Crystal record: Fr2AgCl5 (P4/mmm)

Fr2AgCl5 was built from Fr2CuF5 (P4/mmm; itself a constructed crystal) by replacing F by Cl, then replacing Cu by Ag.

Method
PBEsol: plane-wave DFT (our DFT code), gave the structure
r2SCAN: meta-GGA DFT (our DFT code), relaxed for itself
HSE06: hybrid DFT (our DFT code), relaxed for itself

Computing times, on virtual CPUs of a shared AMD EPYC server
Method | k-points | One run
PBEsol (our DFT code) | 5×5×7 | 40 s on 1 CPU
v2-sregTM (VASP) | 5×5×7 | not given
r2SCAN (our DFT code) | 5×5×7 | 30 s on 1 CPU
HSE06 (our DFT code) | 4×4×6 | 60 s on 6 CPUs
One run is the wall time to compute the 8-atom cell from scratch, at fixed geometry with those k-points, plus any analysis of its bands, orbitals and charges, which differs between methods.

The density of states is a broadened average over interpolated bands, and can be 20% or more from the value at the Fermi level itself.

Properties
Property | Method and value
Formation energy (eV/atom) | PBEsol gives −1.193, r2SCAN gives −1.358, HSE06 gives −1.167
Volume per atom (Å³) | PBEsol gives 33.54, r2SCAN gives 35.27, HSE06 gives 37.43
Bulk modulus (GPa) | PBEsol gives 12, r2SCAN gives 12, HSE06 gives 10
Density of states at E_F (states/eV per atom) | PBEsol gives 0.49, r2SCAN gives 0.54
Shear modulus (GPa) | PBEsol gives 7, r2SCAN gives 7, HSE06 gives 4
Debye temperature from elasticity (K) | PBEsol gives 126, r2SCAN gives 125, HSE06 gives 102
Highest phonon at Γ (cm⁻¹) | PBEsol gives 278, r2SCAN gives 280, HSE06 gives 330

It has no band gap in PBEsol, and the states at the Fermi level are mainly Cl p and Ag d.

Stability
At 0 K, PBEsol finds no imaginary vibration at the zone centre.

Structure
The crystal is tetragonal (P4/mmm). Its primitive cell in extended XYZ format, in Å:
8
Lattice="7.1888 0 0 0 7.1888 0 0 0 5.1923" pbc="T T T"
Cl 0 0 2.596
Cl 1.705 1.705 0
Cl 5.484 5.484 0
Cl 5.484 1.705 0
Cl 1.705 5.484 0
Ag 0 0 0
Fr 0 3.594 2.596
Fr 3.594 0 2.596